Relaxed structures from a DFT study of hexafluorobutadiene adsorbed on bare cubic TaN(100), distorted

They can include metastable forms and reference structures, such as a clean host or a free molecule. Learned potentials proposed many of the starting structures, and made any amorphous part.

A slab (4 C, 6 F, 48 N and 48 Ta atoms), relaxed in r2SCAN+rVV10 with the first 32 atoms held:
106
Lattice="12.4087 0 0 0 12.4087 0 0 0 26" pbc="T T F"
N 0 0 5
N 3.102 0 5
N 6.204 0 5
N 9.306 0 5
Ta 1.551 1.551 5
Ta 4.653 1.551 5
Ta 7.755 1.551 5
Ta 10.858 1.551 5
N 0 3.102 5
N 3.102 3.102 5
N 6.204 3.102 5
N 9.306 3.102 5
Ta 1.551 4.653 5
Ta 4.653 4.653 5
Ta 7.755 4.653 5
Ta 10.858 4.653 5
N 0 6.204 5
N 3.102 6.204 5
N 6.204 6.204 5
N 9.306 6.204 5
Ta 1.551 7.755 5
Ta 4.653 7.755 5
Ta 7.755 7.755 5
Ta 10.858 7.755 5
N 0 9.306 5
N 3.102 9.306 5
N 6.204 9.306 5
N 9.306 9.306 5
Ta 1.551 10.858 5
Ta 4.653 10.858 5
Ta 7.755 10.858 5
Ta 10.858 10.858 5
Ta 9.14 0 7.093
N 4.647 1.341 7.116
N 10.867 1.368 7.125
N 1.569 1.72 7.126
N 7.729 1.712 7.085
Ta 3.299 3.076 7.141
Ta 9.452 3.079 7.13
N 1.578 4.444 7.12
N 7.756 4.47 7.143
N 4.597 4.827 7.111
N 10.83 4.812 7.144
Ta 2.891 6.191 7.131
Ta 9.132 6.194 7.114
N 4.598 7.57 7.115
N 10.836 7.559 7.142
N 1.566 7.937 7.12
N 7.756 7.92 7.138
Ta 3.294 9.311 7.133
Ta 9.47 9.301 7.119
N 1.56 10.652 7.114
N 7.756 10.676 7.117
N 4.643 11.043 7.121
N 10.866 11.011 7.059
Ta 2.911 12.393 7.132
Ta 6.065 3.087 7.233
Ta 0.123 6.189 7.225
Ta 6.282 6.2 7.227
Ta 6.067 9.303 7.232
Ta 12.294 3.09 7.258
Ta 12.271 9.298 7.275
Ta 0.13 12.384 7.251
Ta 6.346 12.402 7.301
Ta 1.435 1.561 9.224
Ta 4.73 1.586 9.212
Ta 10.945 4.579 9.235
Ta 1.446 4.655 9.221
Ta 4.75 4.709 9.222
Ta 7.619 4.75 9.243
Ta 7.631 7.644 9.239
Ta 1.457 7.726 9.215
Ta 4.76 7.698 9.225
Ta 10.947 7.841 9.24
Ta 4.739 10.817 9.215
Ta 1.463 10.901 9.21
N 9.361 12.375 9.22
Ta 7.721 1.444 9.334
Ta 10.919 1.63 9.251
N 9.292 3.126 9.34
N 9.267 9.255 9.282
Ta 10.905 10.787 9.313
Ta 7.686 10.946 9.271
N 3.063 0.004 9.382
N 3.118 3.106 9.377
N 3.069 6.197 9.397
N 9.288 6.196 9.359
N 3.129 9.292 9.361
N 12.361 0.009 9.584
N 6.24 3.102 9.576
N 12.354 6.201 9.629
N 0.089 9.306 9.648
N 6.241 9.293 9.588
N 6.092 -0.001 9.657
N 0.041 3.116 9.754
N 6.159 6.197 9.874
C 8.481 1.046 11.45
F 9.941 1.226 11.459
C 10.314 10.56 11.491
F 10.489 9.199 11.843
C 8.842 10.848 11.803
C 8.184 12.045 11.897
F 8.171 9.798 12.329
F 8.073 1.885 12.447
F 11.076 11.244 12.42
F 6.982 12.004 12.491

A slab (4 C, 6 F, 48 N and 48 Ta atoms), relaxed in r2SCAN+rVV10 with the first 32 atoms held:
106
Lattice="12.4087 0 0 0 12.4087 0 0 0 26" pbc="T T F"
N 0 0 5
N 3.102 0 5
N 6.204 0 5
N 9.306 0 5
Ta 1.551 1.551 5
Ta 4.653 1.551 5
Ta 7.755 1.551 5
Ta 10.858 1.551 5
N 0 3.102 5
N 3.102 3.102 5
N 6.204 3.102 5
N 9.306 3.102 5
Ta 1.551 4.653 5
Ta 4.653 4.653 5
Ta 7.755 4.653 5
Ta 10.858 4.653 5
N 0 6.204 5
N 3.102 6.204 5
N 6.204 6.204 5
N 9.306 6.204 5
Ta 1.551 7.755 5
Ta 4.653 7.755 5
Ta 7.755 7.755 5
Ta 10.858 7.755 5
N 0 9.306 5
N 3.102 9.306 5
N 6.204 9.306 5
N 9.306 9.306 5
Ta 1.551 10.858 5
Ta 4.653 10.858 5
Ta 7.755 10.858 5
Ta 10.858 10.858 5
Ta 2.892 0 7.139
Ta 9.15 -0.001 7.104
N 4.589 1.371 7.113
N 10.859 1.378 7.119
N 7.758 1.714 7.145
N 1.557 1.752 7.112
Ta 3.305 3.126 7.147
Ta 9.454 3.087 7.128
N 1.567 4.475 7.13
N 7.748 4.463 7.115
N 4.66 4.839 7.052
N 10.829 4.832 7.105
Ta 2.912 6.204 7.143
Ta 9.126 6.204 7.106
N 4.66 7.569 7.052
N 10.828 7.577 7.105
N 1.567 7.934 7.13
N 7.748 7.945 7.115
Ta 3.305 9.282 7.147
Ta 9.454 9.322 7.128
N 1.557 10.656 7.112
N 7.757 10.694 7.145
N 4.589 11.037 7.113
N 10.86 11.031 7.119
Ta 0.141 0 7.234
Ta 6.271 0 7.232
Ta 6.032 3.101 7.222
Ta 0.168 6.204 7.155
Ta 6.032 9.306 7.222
Ta 12.298 3.128 7.269
Ta 6.299 6.204 7.29
Ta 12.299 9.28 7.268
Ta 7.627 1.437 9.245
Ta 1.469 1.51 9.211
Ta 4.766 1.472 9.239
Ta 10.926 1.601 9.21
Ta 10.948 4.557 9.196
Ta 7.684 4.732 9.208
Ta 7.684 7.676 9.209
Ta 10.948 7.851 9.195
Ta 10.925 10.807 9.21
Ta 1.469 10.898 9.211
Ta 4.766 10.937 9.239
Ta 7.627 10.971 9.245
N 3.097 3.071 9.308
N 3.075 6.204 9.311
N 3.097 9.337 9.308
N 3.074 0 9.427
N 9.3 0 9.382
N 9.306 3.093 9.375
Ta 1.47 4.639 9.418
Ta 4.714 4.674 9.365
N 9.305 6.204 9.36
Ta 4.715 7.733 9.365
Ta 1.471 7.769 9.417
N 9.306 9.315 9.375
N 6.267 3.075 9.505
N 12.33 6.204 9.459
N 6.267 9.332 9.505
N 12.347 0 9.634
N 0.017 3.042 9.647
N 6.209 6.204 9.603
N 0.016 9.367 9.647
N 6.19 0 9.937
F 1.56 4.674 11.303
F 1.56 7.734 11.302
C 4.637 4.57 11.51
C 4.637 7.837 11.51
F 4.576 3.271 11.982
F 4.575 9.136 11.982
C 4.588 5.479 12.526
C 4.588 6.928 12.526
F 4.497 4.993 13.775
F 4.495 7.414 13.775

A slab (4 C, 6 F, 48 N and 48 Ta atoms), relaxed in r2SCAN+rVV10 with the first 32 atoms held:
106
Lattice="12.4087 0 0 0 12.4087 0 0 0 26" pbc="T T F"
N 0 0 5
N 3.102 0 5
N 6.204 0 5
N 9.306 0 5
Ta 1.551 1.551 5
Ta 4.653 1.551 5
Ta 7.755 1.551 5
Ta 10.858 1.551 5
N 0 3.102 5
N 3.102 3.102 5
N 6.204 3.102 5
N 9.306 3.102 5
Ta 1.551 4.653 5
Ta 4.653 4.653 5
Ta 7.755 4.653 5
Ta 10.858 4.653 5
N 0 6.204 5
N 3.102 6.204 5
N 6.204 6.204 5
N 9.306 6.204 5
Ta 1.551 7.755 5
Ta 4.653 7.755 5
Ta 7.755 7.755 5
Ta 10.858 7.755 5
N 0 9.306 5
N 3.102 9.306 5
N 6.204 9.306 5
N 9.306 9.306 5
Ta 1.551 10.858 5
Ta 4.653 10.858 5
Ta 7.755 10.858 5
Ta 10.858 10.858 5
N 7.834 4.513 7.023
Ta 3.044 0.107 7.134
N 10.806 1.356 7.092
N 1.468 1.691 7.128
N 7.811 1.713 7.098
Ta 3.222 2.968 7.11
Ta 9.524 3.111 7.127
N 1.564 4.447 7.093
N 4.614 4.719 7.121
N 10.835 4.866 7.147
Ta 2.929 6.19 7.099
Ta 9.186 6.291 7.104
N 4.619 7.558 7.113
N 1.579 7.948 7.108
Ta 3.274 9.33 7.104
Ta 9.488 9.259 7.127
Ta 12.236 9.289 7.136
N 7.758 10.629 7.085
N 1.607 10.763 7.107
N 10.804 10.995 7.089
Ta 9.082 12.367 7.144
Ta 6.389 0 7.225
Ta 12.236 3.114 7.208
Ta 6.372 6.172 7.153
N 7.733 7.938 7.154
Ta 6.07 9.3 7.232
N 4.661 11.053 7.15
Ta 0.076 12.406 7.24
N 4.761 1.398 7.262
Ta 6.163 3.089 7.301
Ta 0.101 6.227 7.281
N 10.866 7.622 7.367
Ta 1.476 1.432 9.238
Ta 10.999 1.453 9.219
Ta 7.616 4.492 9.237
Ta 1.445 4.736 9.183
Ta 1.449 7.661 9.188
Ta 4.745 7.893 9.199
Ta 4.752 10.809 9.228
Ta 7.689 10.851 9.193
Ta 1.472 10.976 9.198
Ta 11.043 10.95 9.199
N 9.354 3.049 9.294
N 3.104 3.074 9.317
N 3.082 6.233 9.299
Ta 7.616 7.844 9.28
N 9.381 9.349 9.334
N 9.325 12.386 9.311
N 3.155 0.008 9.376
Ta 4.859 1.708 9.366
Ta 11.003 4.546 9.398
Ta 4.705 4.597 9.425
N 9.234 6.074 9.38
N 6.147 6.236 9.375
N 0.051 9.301 9.377
N 3.104 9.326 9.358
Ta 7.728 1.589 9.451
N 0.102 3.034 9.524
N 12.305 6.268 9.594
N 6.164 12.39 9.574
Ta 10.7 7.753 9.816
N 6.223 9.356 9.775
N 0.024 12.405 9.925
N 6.252 3.199 10.393
C 9.036 6.704 10.697
F 8.021 1.402 11.328
F 10.85 4.474 11.297
F 4.379 4.838 11.297
C 7.651 4.791 11.341
C 6.763 3.78 11.573
F 11.186 8.295 11.553
C 8.336 5.95 11.681
F 6.371 3.268 12.728
F 8.276 6.504 12.897

A slab (4 C, 6 F, 48 N and 48 Ta atoms), relaxed in rev-vdW-DF2 with the first 32 atoms held:
106
Lattice="12.4534 0 0 0 12.4534 0 0 0 26.0936" pbc="T T F"
N 0 0 5.018
N 3.113 0 5.018
N 6.226 0 5.018
N 9.339 0 5.018
Ta 1.557 1.557 5.018
Ta 4.67 1.557 5.018
Ta 7.783 1.557 5.018
Ta 10.897 1.557 5.018
N 0 3.113 5.018
N 3.113 3.113 5.018
N 6.226 3.113 5.018
N 9.339 3.113 5.018
Ta 1.557 4.67 5.018
Ta 4.67 4.67 5.018
Ta 7.783 4.67 5.018
Ta 10.897 4.67 5.018
N 0 6.226 5.018
N 3.113 6.226 5.018
N 6.226 6.226 5.018
N 9.339 6.226 5.018
Ta 1.557 7.783 5.018
Ta 4.67 7.783 5.018
Ta 7.783 7.783 5.018
Ta 10.897 7.783 5.018
N 0 9.339 5.018
N 3.113 9.339 5.018
N 6.226 9.339 5.018
N 9.339 9.339 5.018
Ta 1.557 10.897 5.018
Ta 4.67 10.897 5.018
Ta 7.783 10.897 5.018
Ta 10.897 10.897 5.018
Ta 9.176 0.001 7.139
N 10.907 1.377 7.145
N 7.754 1.718 7.099
N 7.789 10.719 7.143
N 10.909 11.059 7.083
N 4.67 1.37 7.16
N 1.563 1.721 7.161
Ta 3.277 3.099 7.17
Ta 9.484 3.089 7.173
N 1.572 4.481 7.163
N 7.788 4.489 7.164
N 4.643 4.841 7.155
N 10.868 4.827 7.17
Ta 2.942 6.216 7.162
Ta 9.173 6.22 7.162
N 4.645 7.606 7.159
N 10.878 7.597 7.163
N 1.568 7.95 7.162
N 7.794 7.952 7.163
Ta 3.278 9.338 7.163
Ta 9.513 9.345 7.166
N 1.563 10.711 7.151
N 4.666 11.065 7.163
Ta 2.955 12.446 7.173
Ta 6.1 3.102 7.267
Ta 12.328 3.105 7.274
Ta 0.112 6.214 7.257
Ta 6.332 6.223 7.256
Ta 6.108 9.339 7.266
Ta 12.32 9.336 7.273
Ta 0.119 12.434 7.281
Ta 6.366 12.449 7.302
Ta 1.48 1.532 9.269
Ta 4.745 1.595 9.268
Ta 10.942 1.6 9.288
Ta 10.974 4.635 9.274
Ta 1.47 4.702 9.272
Ta 4.739 4.66 9.263
Ta 7.681 4.733 9.271
Ta 1.468 7.735 9.267
Ta 7.688 7.717 9.269
Ta 4.748 7.793 9.269
Ta 10.974 7.815 9.272
N 9.312 9.289 9.348
Ta 1.491 10.935 9.261
Ta 4.743 10.859 9.269
Ta 7.72 10.945 9.303
N 9.383 12.413 9.281
N 3.098 0 9.444
Ta 7.783 1.485 9.363
N 3.123 3.113 9.435
N 9.335 3.147 9.395
N 3.094 6.222 9.44
N 9.327 6.223 9.425
N 3.128 9.329 9.422
Ta 10.931 10.848 9.355
N 12.422 0.002 9.619
N 6.265 3.111 9.629
N 0.062 9.332 9.63
N 6.157 0.002 9.651
N 0.038 3.117 9.69
N 6.17 6.223 9.728
N 12.413 6.219 9.698
N 6.258 9.332 9.658
C 8.53 1.093 11.492
F 10.018 1.27 11.493
C 10.377 10.651 11.557
F 10.572 9.295 11.936
C 8.906 10.941 11.894
C 8.239 12.142 11.969
F 8.133 1.96 12.48
F 8.243 9.894 12.455
F 11.162 11.368 12.461
F 7.034 12.107 12.577

A slab (4 C, 6 F, 48 N and 48 Ta atoms), relaxed in vdW-DF2 with the first 32 atoms held:
106
Lattice="12.7711 0 0 0 12.7711 0 0 0 26.7592" pbc="T T F"
N 0 0 5.146
N 3.193 0 5.146
N 6.385 0 5.146
N 9.578 0 5.146
Ta 1.596 1.596 5.146
Ta 4.789 1.596 5.146
Ta 7.981 1.596 5.146
Ta 11.175 1.596 5.146
N 0 3.193 5.146
N 3.193 3.193 5.146
N 6.385 3.193 5.146
N 9.578 3.193 5.146
Ta 1.596 4.789 5.146
Ta 4.789 4.789 5.146
Ta 7.981 4.789 5.146
Ta 11.175 4.789 5.146
N 0 6.385 5.146
N 3.193 6.385 5.146
N 6.385 6.385 5.146
N 9.578 6.385 5.146
Ta 1.596 7.981 5.146
Ta 4.789 7.981 5.146
Ta 7.981 7.981 5.146
Ta 11.175 7.981 5.146
N 0 9.578 5.146
N 3.193 9.578 5.146
N 6.385 9.578 5.146
N 9.578 9.578 5.146
Ta 1.596 11.175 5.146
Ta 4.789 11.175 5.146
Ta 7.981 11.175 5.146
Ta 11.175 11.175 5.146
N 11.324 1.51 7.341
N 7.853 1.683 7.256
Ta 9.615 3.017 7.345
N 1.669 4.573 7.301
N 4.717 4.983 7.313
Ta 9.546 6.538 7.337
N 4.741 7.815 7.349
Ta 9.618 9.427 7.33
N 1.666 10.975 7.325
N 8.003 11.131 7.276
N 11.171 11.22 7.273
N 4.789 11.398 7.336
Ta 9.558 0.174 7.35
N 4.799 1.408 7.387
N 1.646 1.753 7.363
Ta 3.444 3.179 7.359
Ta 6.201 3.212 7.402
N 8.032 4.706 7.355
N 11.133 4.851 7.352
Ta 0.19 6.347 7.415
Ta 2.949 6.38 7.359
N 11.295 7.869 7.389
N 7.868 8.098 7.398
N 1.633 8.159 7.354
Ta 3.435 9.601 7.362
Ta 6.199 9.614 7.415
Ta 0.205 12.732 7.384
Ta 2.982 12.757 7.377
Ta 6.424 6.375 7.52
Ta 6.501 -0.001 7.649
Ta 12.735 3.182 7.563
Ta 12.725 9.606 7.572
N 9.718 0.003 9.516
Ta 11.3 4.649 9.542
Ta 1.489 4.753 9.54
Ta 4.941 4.873 9.544
Ta 7.84 4.912 9.545
N 9.554 9.571 9.514
Ta 4.912 11.162 9.539
N 3.2 0.004 9.565
Ta 4.941 1.487 9.572
Ta 1.449 1.751 9.569
N 3.222 3.193 9.585
N 9.594 3.191 9.598
N 3.187 6.379 9.604
N 9.536 6.376 9.595
Ta 4.928 7.819 9.559
Ta 7.816 7.802 9.589
Ta 1.455 8.104 9.575
Ta 11.296 8.185 9.599
N 3.211 9.572 9.61
Ta 1.448 11.069 9.568
N 0.019 0.016 9.737
Ta 11.254 11.123 9.717
Ta 7.972 11.245 9.712
Ta 7.938 1.431 9.803
Ta 11.305 1.731 9.813
N 6.437 3.155 9.767
N 12.726 6.414 9.78
N 6.425 9.547 9.781
N 6.301 12.682 10.078
N 0.119 3.32 10.25
N 6.356 6.344 10.313
N 0.066 9.587 10.263
F 11.193 1.65 11.731
C 10.316 10.918 11.829
C 8.238 1.07 11.942
C 8.79 11.372 11.869
F 10.376 9.507 12.192
F 8.011 10.359 12.607
C 8.573 12.682 12.557
F 8.196 2.216 12.756
F 11.072 11.549 12.835
F 8.786 12.67 13.918

A slab (4 C, 6 F, 48 N and 48 Ta atoms), relaxed in rev-vdW-DF2 with the first 32 atoms held:
106
Lattice="12.4534 0 0 0 12.4534 0 0 0 26.0936" pbc="T T F"
N 0 0 5.018
N 3.113 0 5.018
N 6.226 0 5.018
N 9.339 0 5.018
Ta 1.557 1.557 5.018
Ta 4.67 1.557 5.018
Ta 7.783 1.557 5.018
Ta 10.897 1.557 5.018
N 0 3.113 5.018
N 3.113 3.113 5.018
N 6.226 3.113 5.018
N 9.339 3.113 5.018
Ta 1.557 4.67 5.018
Ta 4.67 4.67 5.018
Ta 7.783 4.67 5.018
Ta 10.897 4.67 5.018
N 0 6.226 5.018
N 3.113 6.226 5.018
N 6.226 6.226 5.018
N 9.339 6.226 5.018
Ta 1.557 7.783 5.018
Ta 4.67 7.783 5.018
Ta 7.783 7.783 5.018
Ta 10.897 7.783 5.018
N 0 9.339 5.018
N 3.113 9.339 5.018
N 6.226 9.339 5.018
N 9.339 9.339 5.018
Ta 1.557 10.897 5.018
Ta 4.67 10.897 5.018
Ta 7.783 10.897 5.018
Ta 10.897 10.897 5.018
N 7.847 4.534 7.047
N 10.853 1.359 7.136
N 7.832 1.704 7.132
Ta 3.273 3.066 7.15
N 1.556 4.473 7.119
Ta 2.947 6.207 7.144
Ta 9.234 6.309 7.144
N 4.633 7.599 7.141
N 1.573 7.955 7.139
N 1.562 10.744 7.125
N 7.762 10.693 7.123
N 10.87 11.036 7.12
Ta 3.007 0.013 7.173
Ta 6.373 0.012 7.249
N 1.546 1.704 7.173
Ta 9.529 3.112 7.156
Ta 12.31 3.112 7.246
N 4.648 4.789 7.159
N 10.883 4.85 7.17
Ta 6.371 6.197 7.191
N 7.754 7.959 7.158
Ta 9.494 9.302 7.17
Ta 12.285 9.306 7.17
Ta 3.259 9.357 7.162
N 4.679 11.072 7.176
Ta 9.136 12.415 7.166
N 4.7 1.394 7.262
Ta 6.163 3.097 7.283
Ta 0.093 6.24 7.285
Ta 6.085 9.334 7.253
Ta 0.105 12.45 7.253
N 10.895 7.65 7.401
Ta 11.012 1.504 9.248
Ta 1.492 4.73 9.223
Ta 1.461 7.718 9.233
Ta 4.731 7.899 9.239
Ta 7.713 10.9 9.237
Ta 11.049 10.933 9.224
Ta 1.524 10.982 9.228
Ta 1.506 1.474 9.275
N 9.384 3.052 9.35
Ta 7.655 4.493 9.261
N 3.1 6.257 9.349
Ta 7.669 7.856 9.307
Ta 4.742 10.863 9.271
N 9.353 12.435 9.342
N 3.167 0.034 9.429
Ta 4.857 1.704 9.397
N 3.113 3.088 9.381
Ta 11.038 4.544 9.433
N 9.265 6.07 9.42
N 6.183 6.257 9.416
N 0.037 9.327 9.427
N 3.1 9.356 9.438
N 9.394 9.395 9.4
Ta 7.759 1.566 9.483
Ta 4.716 4.634 9.463
N 0.111 3.049 9.579
N 12.371 6.269 9.59
N 6.182 12.434 9.605
N 6.24 9.378 9.738
Ta 10.747 7.789 9.836
N 0.015 12.442 9.79
N 6.267 3.206 10.413
C 9.076 6.714 10.729
F 10.896 4.494 11.347
F 8.043 1.384 11.373
C 7.672 4.805 11.374
F 4.391 4.868 11.35
C 6.779 3.79 11.602
F 11.239 8.293 11.598
C 8.362 5.968 11.717
F 6.382 3.272 12.767
F 8.293 6.527 12.942

A slab (4 C, 6 F, 48 N and 48 Ta atoms), relaxed in vdW-DF2 with the first 32 atoms held:
106
Lattice="12.7711 0 0 0 12.7711 0 0 0 26.7592" pbc="T T F"
N 0 0 5.146
N 3.193 0 5.146
N 6.385 0 5.146
N 9.578 0 5.146
Ta 1.596 1.596 5.146
Ta 4.789 1.596 5.146
Ta 7.981 1.596 5.146
Ta 11.175 1.596 5.146
N 0 3.193 5.146
N 3.193 3.193 5.146
N 6.385 3.193 5.146
N 9.578 3.193 5.146
Ta 1.596 4.789 5.146
Ta 4.789 4.789 5.146
Ta 7.981 4.789 5.146
Ta 11.175 4.789 5.146
N 0 6.385 5.146
N 3.193 6.385 5.146
N 6.385 6.385 5.146
N 9.578 6.385 5.146
Ta 1.596 7.981 5.146
Ta 4.789 7.981 5.146
Ta 7.981 7.981 5.146
Ta 11.175 7.981 5.146
N 0 9.578 5.146
N 3.193 9.578 5.146
N 6.385 9.578 5.146
N 9.578 9.578 5.146
Ta 1.596 11.175 5.146
Ta 4.789 11.175 5.146
Ta 7.981 11.175 5.146
Ta 11.175 11.175 5.146
N 4.745 1.525 7.305
N 11.088 1.516 7.259
N 1.643 1.79 7.327
N 8.07 1.809 7.258
N 1.427 4.796 7.323
N 5.045 4.863 7.317
N 8.004 4.862 7.317
Ta 3.218 6.189 7.342
Ta 9.784 6.388 7.322
Ta 6.41 6.619 7.324
N 1.604 7.894 7.319
N 4.595 7.938 7.307
N 1.411 10.961 7.253
N 8.098 10.964 7.311
N 11.146 11.176 7.293
N 4.801 11.267 7.324
Ta 0.113 0.006 7.406
Ta 6.539 0.026 7.365
Ta 9.323 0.018 7.358
Ta 3.277 3.318 7.358
Ta 12.558 3.324 7.381
Ta 9.772 3.392 7.356
Ta 12.557 6.411 7.385
Ta 9.771 9.326 7.354
Ta 12.584 9.327 7.382
Ta 6.333 9.551 7.41
Ta 3.04 12.682 7.353
N 8.159 7.915 7.454
Ta 3.173 9.643 7.492
Ta 6.377 3.146 7.573
N 11.154 4.9 8.242
N 11.122 7.832 8.328
Ta 11.296 1.473 9.417
Ta 1.498 1.45 9.525
Ta 2.042 4.799 9.459
Ta 1.648 8.219 9.52
Ta 4.755 8.177 9.528
Ta 7.763 11.081 9.499
Ta 1.611 11.335 9.547
Ta 11.444 11.386 9.491
N 9.592 12.705 9.531
N 3.271 0.139 9.607
N 9.509 2.99 9.561
Ta 7.969 4.48 9.621
N 3.289 6.502 9.591
N 6.283 6.478 9.56
Ta 7.643 8.123 9.634
N 0.072 9.692 9.64
Ta 4.84 11.088 9.559
Ta 5 1.802 9.672
N 3.285 3.121 9.724
N 9.463 9.679 9.709
N 6.293 12.733 9.733
Ta 7.977 1.513 9.829
N 0.145 3.184 9.773
Ta 4.956 4.793 9.755
N 0.347 6.297 9.784
N 9.327 6.388 9.919
N 3.128 9.723 9.951
Ta 11.851 4.832 10.145
N 0.078 0.021 10.278
N 6.257 9.649 10.319
Ta 10.581 8.176 10.358
N 6.442 3.253 10.779
C 8.982 6.969 11.214
F 8.189 1.271 11.741
C 7.754 4.93 11.731
F 4.546 5.026 11.663
F 11.13 4.851 11.934
C 6.902 3.879 11.963
F 11.613 8.36 11.982
C 8.29 6.157 12.143
F 6.5 3.364 13.153
F 8.03 6.691 13.382

A slab (48 N and 48 Ta atoms), relaxed in rev-vdW-DF2 with the first 32 atoms held:
96
Lattice="12.4534 0 0 0 12.4534 0 0 0 26.0936" pbc="T T F"
N 0 0 5.018
N 3.113 0 5.018
N 6.226 0 5.018
N 9.339 0 5.018
Ta 1.557 1.557 5.018
Ta 4.67 1.557 5.018
Ta 7.783 1.557 5.018
Ta 10.897 1.557 5.018
N 0 3.113 5.018
N 3.113 3.113 5.018
N 6.226 3.113 5.018
N 9.339 3.113 5.018
Ta 1.557 4.67 5.018
Ta 4.67 4.67 5.018
Ta 7.783 4.67 5.018
Ta 10.897 4.67 5.018
N 0 6.226 5.018
N 3.113 6.226 5.018
N 6.226 6.226 5.018
N 9.339 6.226 5.018
Ta 1.557 7.783 5.018
Ta 4.67 7.783 5.018
Ta 7.783 7.783 5.018
Ta 10.897 7.783 5.018
N 0 9.339 5.018
N 3.113 9.339 5.018
N 6.226 9.339 5.018
N 9.339 9.339 5.018
Ta 1.557 10.897 5.018
Ta 4.67 10.897 5.018
Ta 7.783 10.897 5.018
Ta 10.897 10.897 5.018
Ta 2.942 0 7.171
Ta 9.184 0 7.164
N 4.651 1.378 7.154
N 10.883 1.383 7.16
N 1.575 1.736 7.155
N 7.796 1.731 7.161
Ta 3.286 3.114 7.171
Ta 6.103 3.113 7.249
Ta 9.496 3.113 7.165
N 1.575 4.491 7.154
N 7.796 4.496 7.161
N 4.651 4.849 7.154
N 10.883 4.844 7.16
Ta 2.942 6.227 7.171
Ta 9.183 6.227 7.164
N 4.651 7.605 7.154
N 10.884 7.61 7.159
N 1.575 7.962 7.155
N 7.795 7.957 7.161
Ta 3.286 9.34 7.171
Ta 6.103 9.34 7.248
Ta 9.496 9.34 7.165
N 1.576 10.718 7.154
N 7.796 10.723 7.161
N 4.65 11.075 7.154
N 10.883 11.07 7.159
Ta 0.122 0 7.25
Ta 6.337 0 7.258
Ta 12.342 3.113 7.258
Ta 0.122 6.227 7.25
Ta 6.336 6.227 7.258
Ta 12.342 9.34 7.258
Ta 1.472 1.533 9.267
Ta 7.694 1.497 9.27
Ta 4.751 1.573 9.265
Ta 10.982 1.611 9.268
Ta 10.983 4.617 9.268
Ta 1.473 4.694 9.266
Ta 4.752 4.656 9.265
Ta 7.694 4.731 9.271
Ta 7.694 7.723 9.27
Ta 1.473 7.759 9.266
Ta 4.752 7.798 9.265
Ta 10.983 7.837 9.268
Ta 10.982 10.843 9.268
Ta 1.472 10.921 9.266
Ta 4.752 10.881 9.265
Ta 7.694 10.957 9.27
N 3.095 0 9.432
N 9.335 0 9.422
N 3.131 3.114 9.425
N 9.344 3.114 9.418
N 3.095 6.227 9.433
N 9.335 6.227 9.423
N 3.131 9.34 9.425
N 9.345 9.34 9.418
N 6.183 0 9.726
N 12.414 0 9.666
N 0.042 3.114 9.713
N 6.262 3.114 9.655
N 6.184 6.227 9.727
N 12.415 6.227 9.667
N 0.042 9.34 9.712
N 6.262 9.34 9.655
